Relaxed structures from a DFT study of Sc on Si's site in SiC (P63mc)

They can include metastable forms and reference structures, such as a clean host or a free molecule. Learned potentials proposed many of the starting structures, and made any amorphous part.

A periodic cell (C48ScSi47, charge +1, net moment 2 μB), relaxed in HSE06:
96
Lattice="0 0 10.0772 9.2335 5.3309 0 0 10.6619 0" pbc="T T T"
Si 1.551 2.75 0.038
Si 4.616 2.684 0.012
Si 3.079 5.349 0.02
Si 6.117 5.354 0.015
Si 1.595 7.955 0.04
Si 4.621 8.002 0.009
Si 7.665 8.033 0.016
Si 3.152 10.65 0.042
Si 6.149 10.668 0.021
Si 9.225 10.667 0.011
Si 7.637 13.289 0.037
C 1.536 2.679 1.907
C 4.613 2.676 1.893
C 3.074 5.34 1.899
C 6.149 5.339 1.9
C 1.544 8.003 1.909
C 4.617 8.004 1.894
C 7.692 8.01 1.9
C 3.082 10.667 1.909
C 6.152 10.672 1.899
C 9.23 10.672 1.893
C 7.688 13.335 1.907
C 0.004 0.006 1.972
Si 3.078 1.788 2.528
Si 1.534 4.459 2.533
Si 4.612 4.451 2.529
Si 7.699 4.461 2.534
Si 3.085 7.113 2.534
Si 6.154 7.116 2.527
Si 9.225 7.105 2.535
Si 1.529 9.786 2.542
Si 4.622 9.775 2.535
Si 7.691 9.783 2.529
Si 6.144 12.446 2.532
Si 9.23 12.445 2.527
C 3.074 1.785 4.419
C 4.61 4.447 4.417
C 7.687 4.449 4.439
C 1.535 4.459 4.418
C 3.085 7.114 4.42
C 6.155 7.115 4.42
C 9.231 7.122 4.439
C 1.544 9.778 4.442
C 4.621 9.776 4.42
C 7.693 9.788 4.417
C 6.145 12.444 4.418
C 9.231 12.449 4.419
Si 1.537 2.685 5.03
Si 4.612 2.675 5.042
Si 3.078 5.339 5.04
Si 6.146 5.337 5.038
Si 9.232 5.339 5.048
Si 1.548 7.998 5.03
Si 4.621 8.002 5.047
Si 7.691 8.014 5.038
Si 3.088 10.666 5.031
Si 6.155 10.67 5.04
Si 9.231 10.673 5.042
Si 7.684 13.331 5.029
C 1.541 2.694 6.916
C 4.615 2.675 6.934
C 3.077 5.34 6.927
C 6.14 5.336 6.921
C 1.555 7.989 6.917
C 4.618 8.004 6.938
C 7.691 8.019 6.92
C 3.097 10.664 6.918
C 6.154 10.669 6.928
C 9.232 10.67 6.933
C 7.675 13.321 6.916
C 9.232 5.339 7.011
Si 1.589 0.927 7.496
Si 9.232 14.161 7.499
Si 3.083 3.572 7.555
Si 6.152 3.566 7.558
Si 1.542 6.218 7.556
Si 4.609 6.228 7.566
Si 7.638 6.26 7.555
Si 3.083 8.89 7.557
Si 6.153 8.899 7.565
Si 9.229 8.895 7.557
Si 7.69 11.548 7.556
Si 4.628 11.563 7.556
C 1.828 1.062 9.364
C 7.517 6.334 9.403
C 0.004 8.562 9.363
C 3.092 3.586 9.454
C 6.156 3.573 9.458
C 1.536 6.204 9.454
C 4.581 6.231 9.46
C 3.078 8.896 9.46
C 6.14 8.922 9.46
C 9.226 8.89 9.459
C 7.682 11.529 9.454
C 4.636 11.576 9.455
Sc 0.033 10.655 9.89

A periodic cell (C48ScSi47, net moment 1 μB), relaxed in DD-RSH-CAM:
96
Lattice="0 0 10.0772 9.2335 5.3309 0 0 10.6619 0" pbc="T T T"
Si 4.613 2.679 0.003
Si 0 5.319 0.003
Si 3.087 5.337 0.013
Si 6.126 5.363 0
Si 1.606 7.948 0.027
Si 4.623 8.009 0.001
Si 3.107 10.693 0
Si 6.148 10.669 0.011
Si 7.637 13.272 0.026
C 1.537 2.67 1.893
C 4.615 2.672 1.89
C 0 5.335 1.888
C 3.076 5.336 1.896
C 6.152 5.335 1.893
C 1.545 8 1.901
C 4.619 8.002 1.89
C 7.696 8.003 1.891
C 3.08 10.667 1.894
C 6.156 10.668 1.896
C 7.691 13.33 1.9
C -0.001 10.658 2.015
Si 3.073 1.782 2.521
Si 1.536 4.443 2.521
Si 4.615 4.447 2.522
Si 7.697 4.456 2.544
Si -0.001 7.107 2.523
Si 3.087 7.109 2.527
Si 6.159 7.112 2.52
Si 9.231 7.098 2.534
Si 1.533 9.788 2.543
Si 4.616 9.778 2.522
Si 7.693 9.775 2.521
Si 6.144 12.441 2.526
C -0.001 1.79 4.44
C 3.074 1.779 4.417
C 4.61 4.442 4.413
C 7.68 4.438 4.442
C 1.537 4.451 4.413
C -0.001 7.114 4.416
C 3.086 7.107 4.415
C 6.157 7.111 4.416
C 1.552 9.769 4.442
C 4.622 9.773 4.413
C 7.695 9.784 4.412
C 6.146 12.438 4.414
Si 0 0.002 5.047
Si 1.538 2.677 5.039
Si 4.611 2.668 5.041
Si 0 5.335 5.038
Si 3.078 5.332 5.038
Si 6.145 5.332 5.039
Si 1.551 7.993 5.03
Si 4.623 7.999 5.04
Si 7.695 8.009 5.038
Si 3.089 10.662 5.041
Si 6.155 10.664 5.037
Si 7.682 13.324 5.03
C 1.542 2.683 6.918
C 4.614 2.668 6.931
C 0 5.334 6.928
C 3.08 5.333 6.924
C 6.14 5.331 6.917
C 1.558 7.982 6.912
C 4.619 7.999 6.93
C 7.691 8.014 6.915
C 3.094 10.662 6.919
C 6.152 10.663 6.924
C 7.676 13.313 6.912
C 9.232 5.331 6.988
Si 0.001 8.833 7.485
Si 1.586 0.918 7.559
Si 0 3.554 7.557
Si 3.08 3.562 7.565
Si 6.151 3.561 7.553
Si 1.544 6.211 7.553
Si 4.612 6.224 7.565
Si 7.647 6.251 7.559
Si 3.086 8.892 7.554
Si 6.155 8.893 7.565
Si 7.69 11.54 7.553
Si 4.623 11.556 7.565
C 0.006 8.518 9.342
C 1.712 0.995 9.392
C 1.545 6.195 9.45
C 7.518 6.335 9.391
C 0.001 3.553 9.452
C 3.093 3.59 9.459
C 6.163 3.571 9.453
C 4.583 6.235 9.459
C 3.082 8.9 9.454
C 6.142 8.926 9.458
C 7.691 11.518 9.451
C 4.649 11.569 9.46
Sc 9.226 15.923 9.949
Si 1.562 2.683 10.076
Si 7.67 8.021 10.073

A periodic cell (C48ScSi47, net moment 1 μB), relaxed in DD-RSH-CAM:
96
Lattice="0 0 10.0772 9.2335 5.3309 0 0 10.6619 0" pbc="T T T"
Si 0.012 5.329 0.001
Si 3.081 5.321 0.011
Si 6.079 5.311 0.025
Si 4.604 8.005 0.003
Si 7.684 8.078 0.025
Si 6.163 10.665 0.012
Si 4.627 13.32 0.002
Si 7.705 13.281 0
C 1.544 2.665 1.893
C 0.005 5.327 1.889
C 3.083 5.33 1.895
C 6.158 5.329 1.901
C 1.541 7.996 1.891
C 4.617 7.997 1.888
C 7.701 7.997 1.901
C 3.078 10.662 1.891
C 6.158 10.658 1.895
C 4.623 13.326 1.889
C 7.697 13.323 1.892
C 9.229 5.332 2.017
Si 0.01 1.766 2.546
Si 1.542 4.44 2.522
Si 4.613 4.436 2.526
Si 0.003 7.106 2.519
Si 3.076 7.109 2.521
Si 6.152 7.111 2.522
Si 1.53 9.778 2.536
Si 4.613 9.774 2.521
Si 7.698 9.778 2.526
Si 3.08 12.436 2.521
Si 6.157 12.436 2.522
Si 7.706 15.101 2.547
C 0.003 1.789 4.445
C 1.54 4.447 4.413
C 4.612 4.438 4.414
C 0.002 7.107 4.414
C 3.084 7.105 4.412
C 6.158 7.107 4.415
C 1.549 9.767 4.441
C 4.622 9.77 4.412
C 7.697 9.78 4.414
C 3.079 12.438 4.416
C 6.152 12.435 4.413
C 7.683 15.095 4.444
Si 1.544 2.674 5.04
Si 0.004 5.334 5.039
Si 3.078 5.331 5.036
Si 6.148 5.325 5.031
Si 1.547 7.992 5.037
Si 4.619 7.996 5.036
Si 7.698 8.006 5.03
Si 3.086 10.659 5.038
Si 6.156 10.662 5.035
Si 4.617 13.324 5.039
Si 7.69 13.318 5.039
Si 0.001 10.661 5.053
C 1.547 2.681 6.918
C 0.002 5.332 6.929
C 3.076 5.33 6.922
C 6.131 5.322 6.913
C 1.553 7.985 6.913
C 4.616 7.997 6.926
C 7.691 8.023 6.912
C 3.094 10.657 6.916
C 6.156 10.664 6.922
C 4.618 13.326 6.929
C 7.685 13.312 6.917
C 0.002 10.66 6.993
Si 7.648 6.247 7.487
Si 0.009 3.557 7.555
Si 3.086 3.558 7.564
Si 1.544 6.215 7.564
Si 4.604 6.223 7.552
Si 0.003 8.825 7.554
Si 3.076 8.887 7.557
Si 6.149 8.895 7.551
Si 7.695 11.542 7.564
Si 1.59 11.578 7.559
Si 4.624 11.55 7.563
Si 6.16 14.209 7.553
C 7.384 6.406 9.341
C 4.584 6.235 9.448
C 0.011 8.671 9.388
C 6.133 8.902 9.447
C 1.712 11.646 9.393
C 0.015 3.548 9.453
C 3.112 3.575 9.457
C 1.566 6.187 9.457
C 3.075 8.888 9.453
C 4.655 11.548 9.457
C 7.689 11.51 9.457
C 6.176 14.214 9.453
Sc 9.173 5.352 9.953
Si 1.583 2.677 10.076
Si 1.549 7.961 10.074
Si 3.105 10.676 10.074

A periodic cell (C48ScSi47, charge +1, net moment 2 μB), relaxed in DD-RSH-CAM:
96
Lattice="0 0 10.0772 9.2335 5.3309 0 0 10.6619 0" pbc="T T T"
Si 1.555 2.748 0.038
Si 4.616 2.68 0.013
Si 3.079 5.348 0.022
Si 6.11 5.344 0.02
Si 1.588 7.959 0.035
Si 4.621 8.001 0.011
Si 7.67 8.044 0.02
Si 3.151 10.648 0.041
Si 6.153 10.67 0.022
Si 9.227 10.668 0.012
Si 7.649 13.289 0.031
C 1.537 2.677 1.907
C 4.616 2.676 1.894
C 3.075 5.339 1.9
C 6.152 5.339 1.901
C 1.542 8.002 1.908
C 4.616 8.005 1.895
C 7.692 8.009 1.901
C 3.081 10.668 1.909
C 6.153 10.672 1.9
C 9.231 10.67 1.894
C 7.692 13.334 1.906
C 0.003 0.007 1.966
Si 3.079 1.788 2.528
Si 4.613 4.45 2.53
Si 1.534 4.457 2.534
Si 7.702 4.459 2.534
Si 3.082 7.113 2.534
Si 6.153 7.116 2.528
Si 9.227 7.103 2.535
Si 1.527 9.785 2.541
Si 4.621 9.776 2.535
Si 7.692 9.784 2.531
Si 6.148 12.447 2.533
Si 9.231 12.443 2.529
C 3.074 1.784 4.419
C 4.611 4.447 4.418
C 7.687 4.448 4.438
C 1.536 4.459 4.419
C 3.084 7.114 4.422
C 6.156 7.115 4.421
C 9.231 7.124 4.438
C 1.545 9.778 4.44
C 4.622 9.776 4.42
C 7.694 9.788 4.419
C 6.147 12.445 4.42
C 9.232 12.449 4.421
Si -0.001 0.008 5.047
Si 1.538 2.685 5.029
Si 4.613 2.674 5.042
Si 3.079 5.339 5.039
Si 6.148 5.336 5.036
Si 1.547 8 5.033
Si 4.621 8.002 5.045
Si 7.693 8.013 5.035
Si 3.088 10.665 5.03
Si 6.156 10.67 5.04
Si 9.232 10.673 5.042
Si 7.686 13.332 5.032
C 1.54 2.695 6.915
C 4.612 2.673 6.934
C 3.077 5.338 6.927
C 6.137 5.332 6.92
C 1.556 7.99 6.919
C 4.619 8.003 6.936
C 7.691 8.022 6.918
C 3.097 10.662 6.916
C 6.153 10.669 6.928
C 9.232 10.67 6.933
C 7.675 13.321 6.918
C 9.232 5.34 7.01
Si 1.591 0.928 7.495
Si 7.636 6.259 7.541
Si 9.231 14.16 7.511
Si 3.082 3.57 7.556
Si 6.149 3.562 7.557
Si 1.541 6.218 7.557
Si 4.608 6.228 7.564
Si 3.084 8.89 7.557
Si 6.152 8.899 7.563
Si 9.23 8.896 7.557
Si 7.689 11.547 7.558
Si 4.625 11.561 7.557
C 1.826 1.06 9.363
C 7.491 6.349 9.391
C 0.005 8.587 9.37
C 3.094 3.586 9.454
C 6.156 3.568 9.456
C 1.539 6.204 9.453
C 4.58 6.232 9.459
C 3.08 8.893 9.459
C 6.139 8.919 9.458
C 9.229 8.89 9.458
C 7.682 11.525 9.454
C 4.636 11.572 9.455
Sc 0.028 10.668 9.892

A periodic cell (C48ScSi47, atomic moments summing to 0.7 μB), relaxed in HSE06:
96
Lattice="0 0 10.0772 9.2335 5.3309 0 0 10.6619 0" pbc="T T T"
Si 4.619 2.669 0.004
Si 0.007 5.326 0.003
Si 3.085 5.327 0.015
Si 6.107 5.339 0.012
Si 1.582 7.957 0.012
Si 4.618 8.007 0.003
Si 7.676 8.051 0.009
Si 6.153 10.672 0.015
Si 7.674 13.28 0.014
C 1.541 2.669 1.893
C 4.617 2.667 1.891
C 0.003 5.335 1.889
C 3.08 5.333 1.897
C 6.154 5.332 1.897
C 1.546 7.997 1.897
C 4.621 7.999 1.89
C 7.697 8.004 1.895
C 3.081 10.664 1.893
C 6.157 10.665 1.897
C 7.694 13.327 1.898
C 9.23 5.33 2.012
Si 0.002 1.766 2.535
Si 3.075 1.777 2.522
Si 1.539 4.442 2.522
Si 4.615 4.441 2.525
Si 7.703 4.449 2.543
Si 0.003 7.11 2.522
Si 3.084 7.109 2.525
Si 6.158 7.112 2.522
Si 1.53 9.784 2.535
Si 4.615 9.775 2.522
Si 7.697 9.78 2.524
Si 6.151 12.441 2.526
C 0.001 1.793 4.438
C 3.075 1.777 4.417
C 4.61 4.439 4.414
C 7.681 4.436 4.441
C 1.539 4.45 4.413
C 0.001 7.113 4.417
C 3.088 7.106 4.415
C 6.16 7.108 4.416
C 1.552 9.768 4.438
C 4.622 9.772 4.413
C 7.696 9.785 4.414
C 6.148 12.437 4.415
Si 0.001 0.001 5.045
Si 1.54 2.676 5.04
Si 4.612 2.664 5.042
Si 0.003 5.337 5.039
Si 3.078 5.332 5.038
Si 6.146 5.327 5.035
Si 1.551 7.995 5.033
Si 4.623 7.998 5.04
Si 7.698 8.01 5.033
Si 3.087 10.659 5.041
Si 6.155 10.663 5.039
Si 7.685 13.323 5.035
C 1.544 2.681 6.918
C 4.614 2.665 6.932
C 0.002 5.335 6.929
C 3.079 5.331 6.925
C 6.135 5.326 6.915
C 1.558 7.984 6.913
C 4.621 7.997 6.93
C 7.693 8.02 6.912
C 3.093 10.66 6.918
C 6.155 10.664 6.925
C 7.679 13.314 6.916
C 9.232 5.332 6.981
Si 7.645 6.251 7.527
Si 0.001 8.829 7.523
Si 1.584 0.916 7.56
Si 0.005 3.557 7.556
Si 3.081 3.56 7.565
Si 6.152 3.554 7.554
Si 1.545 6.214 7.56
Si 4.608 6.223 7.561
Si 3.083 8.889 7.556
Si 6.154 8.894 7.561
Si 7.692 11.542 7.56
Si 4.622 11.552 7.565
C 1.706 0.986 9.391
C 7.452 6.377 9.365
C 0.015 8.586 9.362
C 0.007 3.555 9.453
C 3.099 3.58 9.459
C 6.166 3.561 9.453
C 1.557 6.192 9.454
C 4.582 6.233 9.455
C 3.084 8.893 9.453
C 6.139 8.92 9.454
C 7.688 11.513 9.455
C 4.648 11.559 9.459
Sc 9.186 15.962 9.944
Si 1.568 2.676 10.075
Si 3.101 10.684 10.076

A periodic cell (C48ScSi47, charge -1), relaxed in HSE06:
96
Lattice="0 0 10.0772 9.2335 5.3309 0 0 10.6619 0" pbc="T T T"
Si 3.078 5.332 0.003
Si 6.157 10.662 0.003
C 1.538 2.667 1.888
C 4.617 2.666 1.886
C 3.077 5.331 1.891
C 6.154 5.329 1.888
C 1.541 7.997 1.888
C 4.616 7.996 1.886
C 7.695 7.998 1.888
C 3.079 10.661 1.889
C 6.155 10.662 1.891
C 9.232 10.662 1.886
C 7.694 13.327 1.888
C 0 0 2.067
Si 3.075 1.776 2.515
Si 1.537 4.443 2.516
Si 4.615 4.442 2.516
Si 7.699 4.445 2.547
Si 0 7.11 2.515
Si 3.076 7.107 2.517
Si 6.156 7.106 2.515
Si 9.232 7.102 2.547
Si 1.533 9.777 2.547
Si 4.615 9.772 2.516
Si 7.693 9.773 2.516
Si 6.155 12.439 2.516
C 3.075 1.776 4.412
C 1.536 4.45 4.409
C 4.611 4.438 4.409
C 7.679 4.433 4.445
C 0 7.111 4.413
C 3.083 7.105 4.41
C 6.157 7.106 4.413
C 9.232 7.127 4.446
C 1.555 9.765 4.446
C 4.622 9.769 4.409
C 7.694 9.78 4.409
C 6.149 12.436 4.408
Si 1.539 2.677 5.04
Si 4.614 2.663 5.038
Si 3.078 5.33 5.034
Si 6.146 5.325 5.04
Si 1.548 7.991 5.04
Si 4.62 7.994 5.038
Si 7.693 8.008 5.04
Si 3.088 10.658 5.04
Si 6.155 10.663 5.035
Si 9.232 10.666 5.038
Si 7.686 13.322 5.04
Si 0 0 5.055
C 1.544 2.684 6.914
C 4.617 2.666 6.927
C 0 5.33 6.926
C 3.078 5.331 6.919
C 6.138 5.327 6.914
C 1.552 7.982 6.915
C 4.617 7.996 6.927
C 7.688 8.014 6.914
C 3.096 10.659 6.915
C 6.156 10.662 6.92
C 7.683 13.314 6.914
C 0 0 6.971
Si 1.581 0.913 7.553
Si 0 3.551 7.556
Si 3.083 3.56 7.562
Si 6.16 3.556 7.556
Si 1.542 6.213 7.562
Si 4.611 6.22 7.563
Si 7.654 6.244 7.553
Si 0.002 8.837 7.552
Si 3.077 8.887 7.556
Si 6.152 8.892 7.563
Si 7.693 11.544 7.563
Si 4.625 11.552 7.563
C 1.743 1.006 9.374
C 7.491 6.339 9.373
C 0.003 8.65 9.373
C 0 3.545 9.452
C 3.107 3.585 9.455
C 6.167 3.561 9.452
C 1.554 6.179 9.455
C 4.576 6.229 9.455
C 3.071 8.89 9.451
C 6.128 8.918 9.456
C 7.684 11.511 9.456
C 4.658 11.561 9.456
Sc -0.001 0 10.002
Si 1.575 2.684 10.065
Si 4.626 2.672 10.072
Si 0 5.32 10.072
Si 6.121 5.353 10.064
Si 1.54 7.955 10.064
Si 4.608 8.002 10.072
Si 7.659 8.017 10.064
Si 3.112 10.684 10.065
Si 7.697 13.287 10.064

A periodic cell (C48ScSi47, atomic moments summing to 0.6 μB), relaxed in HSE06:
96
Lattice="0 0 10.0772 9.2335 5.3309 0 0 10.6619 0" pbc="T T T"
Si 1.582 2.677 -0.001
Si 0.012 5.329 0.001
Si 3.081 5.321 0.012
Si 6.08 5.311 0.025
Si 4.604 8.004 0.004
Si 7.684 8.077 0.025
Si 6.163 10.665 0.013
Si 4.627 13.32 0.002
Si 7.704 13.281 0.001
C 1.544 2.666 1.893
C 0.005 5.328 1.889
C 3.083 5.33 1.895
C 6.157 5.329 1.9
C 1.542 7.995 1.891
C 4.618 7.996 1.889
C 7.701 7.998 1.901
C 3.079 10.661 1.892
C 6.158 10.658 1.895
C 4.623 13.325 1.889
C 7.696 13.323 1.893
C 9.229 5.332 2.019
Si 0.01 1.767 2.545
Si 1.542 4.44 2.522
Si 4.613 4.435 2.526
Si 0.004 7.106 2.519
Si 3.077 7.108 2.521
Si 6.153 7.11 2.522
Si 1.531 9.778 2.535
Si 4.614 9.774 2.521
Si 7.698 9.779 2.526
Si 3.08 12.436 2.521
Si 6.157 12.436 2.523
Si 7.706 15.101 2.546
C 0.003 1.789 4.444
C 1.54 4.447 4.413
C 4.612 4.438 4.414
C 0.002 7.107 4.414
C 3.084 7.105 4.412
C 6.159 7.107 4.415
C 1.549 9.767 4.44
C 4.622 9.77 4.412
C 7.697 9.78 4.415
C 3.079 12.438 4.416
C 6.152 12.435 4.413
C 7.684 15.095 4.443
Si 1.544 2.674 5.04
Si 0.004 5.334 5.04
Si 3.078 5.331 5.036
Si 6.148 5.325 5.031
Si 1.547 7.992 5.037
Si 4.619 7.996 5.036
Si 7.698 8.007 5.03
Si 3.086 10.659 5.038
Si 6.156 10.662 5.036
Si 4.616 13.324 5.04
Si 7.69 13.319 5.039
Si 0.001 10.661 5.053
C 1.546 2.681 6.918
C 0.002 5.332 6.929
C 3.077 5.33 6.923
C 6.131 5.322 6.913
C 1.553 7.985 6.914
C 4.617 7.997 6.926
C 7.691 8.023 6.912
C 3.094 10.657 6.916
C 6.156 10.664 6.923
C 4.618 13.326 6.93
C 7.685 13.313 6.917
C 0 10.661 6.991
Si 7.647 6.248 7.488
Si 0.009 3.557 7.555
Si 3.086 3.558 7.563
Si 1.544 6.215 7.563
Si 4.604 6.223 7.552
Si 0.003 8.826 7.553
Si 3.077 8.887 7.557
Si 6.149 8.895 7.552
Si 4.623 11.55 7.563
Si 7.695 11.542 7.564
Si 1.589 11.578 7.559
Si 6.16 14.209 7.553
C 7.382 6.408 9.34
C 4.585 6.234 9.449
C 0.011 8.667 9.387
C 6.133 8.903 9.448
C 1.715 11.648 9.391
C 0.014 3.549 9.454
C 3.112 3.575 9.457
C 1.565 6.187 9.456
C 3.076 8.888 9.453
C 4.655 11.548 9.457
C 7.689 11.51 9.457
C 6.175 14.214 9.453
Sc 9.173 5.351 9.951
Si 1.55 7.961 10.075
Si 3.105 10.675 10.074

A periodic cell (C48ScSi47, charge +1, atomic moments summing to 1.3 μB), relaxed in HSE06:
96
Lattice="0 0 10.0772 9.2335 5.3309 0 0 10.6619 0" pbc="T T T"
Si 1.552 2.749 0.038
Si 4.616 2.685 0.012
Si 3.079 5.349 0.02
Si 6.115 5.353 0.015
Si 1.595 7.955 0.039
Si 4.621 8.002 0.009
Si 7.664 8.034 0.016
Si 3.152 10.651 0.041
Si 6.15 10.669 0.021
Si 9.225 10.666 0.011
Si 7.638 13.288 0.036
C 1.536 2.679 1.907
C 4.613 2.676 1.893
C 3.074 5.34 1.899
C 6.15 5.339 1.9
C 1.544 8.003 1.909
C 4.617 8.005 1.894
C 7.692 8.009 1.9
C 3.082 10.667 1.909
C 6.152 10.672 1.899
C 9.23 10.672 1.893
C 7.688 13.335 1.907
C 0.004 0.006 1.974
Si 3.078 1.788 2.529
Si 1.534 4.458 2.533
Si 4.612 4.45 2.529
Si 7.699 4.461 2.534
Si 3.085 7.113 2.534
Si 6.154 7.116 2.527
Si 9.226 7.105 2.535
Si 1.529 9.786 2.542
Si 4.622 9.775 2.535
Si 7.691 9.783 2.529
Si 6.145 12.446 2.532
Si 9.23 12.445 2.527
C 3.074 1.784 4.42
C 4.61 4.447 4.417
C 7.687 4.448 4.439
C 1.536 4.458 4.418
C 3.085 7.114 4.42
C 6.155 7.115 4.421
C 9.231 7.123 4.44
C 1.544 9.778 4.442
C 4.621 9.776 4.42
C 7.693 9.787 4.417
C 6.145 12.444 4.418
C 9.232 12.449 4.419
Si 1.537 2.685 5.03
Si 4.613 2.675 5.042
Si 3.078 5.339 5.04
Si 6.146 5.337 5.038
Si 9.232 5.339 5.048
Si 1.548 7.998 5.031
Si 4.621 8.002 5.047
Si 7.692 8.014 5.038
Si 3.088 10.665 5.031
Si 6.155 10.67 5.04
Si 9.231 10.673 5.042
Si 7.684 13.33 5.029
C 1.541 2.695 6.916
C 4.615 2.675 6.934
C 3.077 5.34 6.927
C 6.14 5.335 6.921
C 1.556 7.989 6.917
C 4.618 8.004 6.938
C 7.691 8.019 6.92
C 3.098 10.664 6.918
C 6.154 10.669 6.927
C 9.232 10.67 6.933
C 7.675 13.321 6.915
C 9.232 5.339 7.011
Si 1.59 0.928 7.496
Si 9.232 14.16 7.5
Si 3.084 3.572 7.555
Si 6.152 3.566 7.557
Si 1.542 6.218 7.556
Si 4.609 6.229 7.565
Si 7.637 6.261 7.554
Si 3.083 8.891 7.556
Si 6.153 8.9 7.565
Si 9.229 8.895 7.557
Si 7.69 11.548 7.556
Si 4.628 11.563 7.556
C 1.829 1.062 9.364
C 7.512 6.337 9.401
C 0.004 8.562 9.363
C 3.093 3.587 9.454
C 6.157 3.573 9.458
C 1.536 6.204 9.454
C 4.581 6.231 9.46
C 3.078 8.896 9.46
C 6.139 8.922 9.46
C 9.226 8.889 9.459
C 7.682 11.528 9.454
C 4.636 11.577 9.455
Sc 0.031 10.657 9.891

A periodic cell (C48ScSi47, atomic moments summing to 0.7 μB), relaxed in DD-RSH-CAM:
96
Lattice="0 0 10.0772 9.2335 5.3309 0 0 10.6619 0" pbc="T T T"
Si 4.619 2.669 0.004
Si 0.008 5.325 0.003
Si 3.086 5.327 0.015
Si 6.105 5.34 0.012
Si 1.583 7.955 0.012
Si 4.617 8.008 0.003
Si 7.676 8.053 0.009
Si 6.153 10.673 0.015
Si 7.673 13.278 0.014
C 1.54 2.668 1.893
C 4.618 2.667 1.891
C 0.003 5.334 1.889
C 3.079 5.332 1.897
C 6.154 5.333 1.897
C 1.546 7.997 1.897
C 4.62 7.999 1.889
C 7.697 8.004 1.895
C 3.08 10.664 1.893
C 6.157 10.665 1.897
C 7.695 13.327 1.898
C 9.23 5.33 2.013
Si 0.002 1.766 2.536
Si 3.075 1.777 2.522
Si 1.539 4.441 2.522
Si 4.615 4.441 2.525
Si 7.703 4.449 2.545
Si 0.003 7.109 2.522
Si 3.083 7.109 2.525
Si 6.158 7.112 2.522
Si 1.529 9.784 2.537
Si 4.615 9.775 2.522
Si 7.697 9.78 2.524
Si 6.151 12.441 2.525
C 0.001 1.794 4.439
C 3.075 1.777 4.417
C 4.61 4.439 4.414
C 7.68 4.435 4.442
C 1.539 4.45 4.412
C 0.001 7.113 4.417
C 3.088 7.106 4.414
C 6.16 7.108 4.416
C 1.553 9.768 4.439
C 4.622 9.772 4.413
C 7.696 9.785 4.413
C 6.148 12.437 4.415
Si 0.001 0.001 5.045
Si 1.54 2.677 5.041
Si 4.612 2.664 5.042
Si 0.003 5.337 5.039
Si 3.078 5.332 5.038
Si 6.145 5.327 5.036
Si 1.551 7.994 5.033
Si 4.623 7.998 5.04
Si 7.697 8.01 5.034
Si 3.088 10.659 5.041
Si 6.156 10.664 5.038
Si 7.685 13.323 5.036
C 1.544 2.682 6.918
C 4.614 2.666 6.931
C 0.002 5.335 6.929
C 3.079 5.331 6.924
C 6.135 5.327 6.915
C 1.558 7.984 6.913
C 4.62 7.997 6.929
C 7.692 8.021 6.912
C 3.094 10.66 6.918
C 6.155 10.664 6.925
C 7.679 13.313 6.916
C 9.232 5.332 6.983
Si 7.645 6.251 7.527
Si 0.002 8.828 7.522
Si 1.586 0.916 7.56
Si 0.005 3.557 7.555
Si 3.081 3.56 7.565
Si 6.153 3.554 7.554
Si 1.545 6.214 7.559
Si 4.608 6.223 7.56
Si 3.083 8.889 7.556
Si 6.154 8.895 7.56
Si 7.692 11.541 7.559
Si 4.623 11.553 7.565
C 1.706 0.986 9.391
C 7.448 6.379 9.365
C 0.015 8.581 9.362
C 0.007 3.554 9.452
C 3.1 3.581 9.459
C 6.167 3.561 9.453
C 1.557 6.191 9.453
C 4.581 6.234 9.455
C 3.083 8.894 9.453
C 6.138 8.921 9.454
C 7.689 11.512 9.454
C 4.649 11.559 9.459
Sc 9.185 15.961 9.946
Si 1.569 2.676 10.075
Si 3.102 10.686 10.075

A periodic cell (C48ScSi47, charge -1), relaxed in DD-RSH-CAM:
96
Lattice="0 0 10.0772 9.2335 5.3309 0 0 10.6619 0" pbc="T T T"
Si 3.079 5.332 0.003
Si 6.157 10.663 0.003
C 1.537 2.667 1.888
C 4.618 2.666 1.885
C 3.077 5.331 1.891
C 6.155 5.329 1.888
C 1.54 7.998 1.888
C 4.615 7.996 1.886
C 7.695 7.997 1.888
C 3.078 10.661 1.888
C 6.155 10.662 1.891
C 9.232 10.661 1.885
C 7.694 13.328 1.888
C 0 0 2.069
Si 3.075 1.777 2.515
Si 1.537 4.442 2.516
Si 4.615 4.442 2.515
Si 7.699 4.445 2.549
Si -0.001 7.109 2.515
Si 3.076 7.107 2.516
Si 6.155 7.106 2.515
Si 9.232 7.102 2.549
Si 1.533 9.777 2.549
Si 4.615 9.773 2.516
Si 7.693 9.773 2.516
Si 6.155 12.439 2.515
C 3.075 1.776 4.412
C 1.536 4.45 4.408
C 4.61 4.438 4.408
C 7.678 4.433 4.447
C 0 7.111 4.413
C 3.083 7.105 4.409
C 6.157 7.106 4.412
C 9.232 7.127 4.447
C 1.555 9.764 4.447
C 4.622 9.769 4.409
C 7.694 9.78 4.408
C 6.149 12.436 4.407
Si 1.54 2.677 5.04
Si 4.614 2.663 5.037
Si 3.078 5.33 5.034
Si 6.145 5.325 5.04
Si 1.549 7.99 5.041
Si 4.62 7.994 5.038
Si 7.693 8.008 5.041
Si 3.089 10.658 5.041
Si 6.155 10.663 5.034
Si 9.232 10.666 5.037
Si 7.686 13.321 5.04
Si 0 0 5.056
C 1.545 2.684 6.914
C 4.617 2.666 6.926
C 0 5.33 6.926
C 3.078 5.331 6.919
C 6.137 5.328 6.914
C 1.552 7.982 6.915
C 4.617 7.997 6.926
C 7.688 8.015 6.914
C 3.097 10.659 6.915
C 6.156 10.662 6.919
C 7.683 13.313 6.914
C 0 0 6.974
Si 1.583 0.914 7.553
Si 0 3.551 7.556
Si 3.084 3.56 7.562
Si 6.16 3.556 7.555
Si 1.542 6.212 7.562
Si 4.61 6.221 7.563
Si 7.652 6.245 7.553
Si 0.002 8.835 7.553
Si 3.077 8.887 7.556
Si 6.152 8.892 7.563
Si 7.693 11.544 7.563
Si 4.626 11.553 7.562
C 1.745 1.007 9.374
C 7.49 6.34 9.374
C 0.003 8.648 9.374
C 0.001 3.543 9.452
C 3.109 3.586 9.455
C 6.168 3.562 9.452
C 1.554 6.178 9.455
C 4.575 6.23 9.455
C 3.07 8.891 9.451
C 6.127 8.919 9.456
C 7.684 11.51 9.456
C 4.66 11.562 9.455
Sc -0.001 0 10.005
Si 1.577 2.685 10.064
Si 4.627 2.672 10.071
Si 0 5.319 10.071
Si 6.119 5.355 10.064
Si 1.54 7.953 10.064
Si 4.607 8.002 10.071
Si 7.657 8.018 10.064
Si 3.114 10.685 10.064
Si 7.697 13.286 10.064
